Relaxed surfaces of Bi3S4 (R-3m)

Miller indices refer to the conventional cell with roughly a = 4.2 Å, c = 39.7 Å. A slab's termination, or an adsorbate's site, needn't be the most stable one. Unless it was free, the lattice is the bulk crystal's, which may come from another functional.

A (0001) slab (3 Bi and 4 S atoms), relaxed in r2SCAN+D4:
7
Lattice="4.1794 0 0 -2.0897 3.6195 0 0 0 23.9054" pbc="T T F"
S 0 0 7.229
Bi 0 2.413 8.496
S 2.09 1.206 10.414
Bi 0 0 11.953
S 0 2.413 13.492
Bi 2.09 1.206 15.409
S 0 0 16.676

A (0 1 -1 11) slab (30 Bi and 40 S atoms), relaxed in r2SCAN+D4 with the first 28 atoms held:
70
Lattice="8.3588 0 0 2.0897 18.0309 0 0 0 27.014" pbc="T T F"
S 4.179 17.259 11.206
S 8.359 17.259 11.206
Bi 4.179 14.186 11.429
Bi 8.359 14.186 11.429
S 4.179 7.908 11.732
S 8.359 7.908 11.732
S 4.179 11.552 12.13
S 8.359 11.552 12.13
Bi 4.179 5.274 12.433
Bi 8.359 5.274 12.433
S 4.179 2.201 12.656
S 8.359 2.201 12.656
Bi 2.09 17.413 13.156
Bi 6.269 17.413 13.156
S 2.09 14.595 13.656
S 6.269 14.595 13.656
Bi 2.09 11.521 13.879
Bi 6.269 11.521 13.879
S 2.09 5.244 14.182
S 6.269 5.244 14.182
S 2.09 8.888 14.581
S 6.269 8.888 14.581
Bi 2.09 2.61 14.884
Bi 6.269 2.61 14.884
S 4.179 17.568 15.107
S 8.359 17.568 15.107
Bi 4.179 14.749 15.606
Bi 8.359 14.749 15.606
S 4.184 16.19 7.217
S 8.374 16.187 7.195
Bi 8.366 9.999 7.752
S 4.043 7.217 7.893
S 8.392 7.362 7.878
Bi 3.695 4.749 8.005
Bi 0.531 4.54 8.068
S 8.473 1.876 8.713
Bi 2.093 16.591 8.702
Bi 6.292 16.602 8.727
S 4.158 1.621 8.814
S 6.363 10.234 9.274
S 1.973 10.413 9.289
S 6.267 14.015 9.733
S 2.092 14.062 9.689
Bi 6.264 7.732 9.852
Bi 2.126 7.934 9.886
S 2.095 4.788 10.165
S 6.229 4.721 10.412
Bi 2.166 1.861 10.53
Bi 6.272 2.079 10.513
S 4.182 12.05 15.906
S 8.354 12.056 15.898
Bi 4.181 9.291 16.372
Bi 8.359 9.285 16.367
S 4.183 2.766 16.595
S 8.346 2.765 16.592
S 4.185 6.478 16.559
S 8.351 6.48 16.558
S 2.087 15.208 17.381
S 6.27 15.212 17.379
Bi 6.362 17.987 17.471
Bi 10.355 17.977 17.473
Bi 2.09 6.559 18.18
Bi 6.267 6.573 18.195
S 2.089 9.015 18.436
S 6.268 9.032 18.436
S 6.269 0.125 19.114
S 2.091 0.221 19.076
Bi 2.779 13.978 20.047
Bi 5.651 14.004 20.036
Bi 4.194 16.359 21.063

A (1 0 -1 16) slab (18 Bi and 24 S atoms), relaxed in r2SCAN+D4:
42
Lattice="4.1794 0 0 0 22.8391 0 0 0 28.2465" pbc="T T F"
S 0 2.558 7.163
Bi 2.09 0.876 7.515
S 0 21.71 8.551
S 2.09 5.449 9.046
Bi 2.09 19.784 9.051
Bi 0 3.885 9.577
S 0 18.094 9.858
S 2.09 1.602 10.187
Bi 2.09 15.743 10.862
Bi 0 22.803 11.063
S 0 8.766 11.281
S 0 14.328 11.534
S 2.09 20.855 11.533
Bi 2.09 7.045 11.607
Bi 0 18.856 12.537
S 0 5.002 12.551
Bi 2.09 3.1 13.031
S 2.09 17.193 13.074
S 2.09 11.652 13.219
Bi 0 10.026 13.694
S 0 1.415 13.945
S 2.09 7.763 14.301
Bi 2.09 21.991 14.552
S 0 20.365 15.028
Bi 0 6.077 15.216
S 0 14.823 15.172
S 2.09 4.176 15.696
Bi 2.09 13.16 15.71
Bi 0 2.132 16.639
S 0 11.162 16.713
S 2.09 17.688 16.713
S 2.09 0.412 16.965
Bi 2.09 9.214 17.184
Bi 0 16.273 17.384
S 0 7.575 18.06
S 2.09 13.923 18.388
Bi 2.09 5.292 18.67
S 0 3.729 19.201
Bi 0 12.233 19.196
S 2.09 10.307 19.695
Bi 0 8.302 20.732
S 2.09 6.619 21.083

A (1 0 -1 13) slab (15 Bi and 20 S atoms), relaxed in r2SCAN+D4 with the first 13 atoms held:
35
Lattice="4.1794 0 0 -2.0897 19.8742 0 0 0 26.36" pbc="T T F"
S 0 17.976 11.432
S 0 8.613 11.676
Bi 2.09 6.884 11.934
Bi 2.09 15.847 12.203
S 0 14.117 12.461
S 0 4.755 12.705
Bi 2.09 2.856 13.18
S 0 0.958 13.655
S 2.09 11.47 13.899
Bi 0 9.74 14.157
Bi 0 18.704 14.426
S 2.09 16.974 14.684
S 2.09 7.611 14.928
S 0 2.94 7.201
Bi 2.09 1.229 7.417
S 2.09 18.996 8.277
Bi 0 17.036 8.712
S 2.09 5.668 9.438
S 2.09 15.362 9.351
Bi 0 3.977 9.788
Bi 0 12.996 10.034
S 2.09 1.747 10.083
S 2.09 11.47 10.406
Bi 2.09 19.862 10.868
Bi 0 5.725 15.492
S 0 14.117 15.954
S 2.09 3.965 16.277
Bi 2.09 12.591 16.326
Bi 0 1.736 16.572
S 2.09 0.045 16.922
S 0 10.225 17.009
Bi 2.09 8.551 17.648
S 0 6.591 18.083
Bi 2.09 4.484 18.943
S 0 2.773 19.159
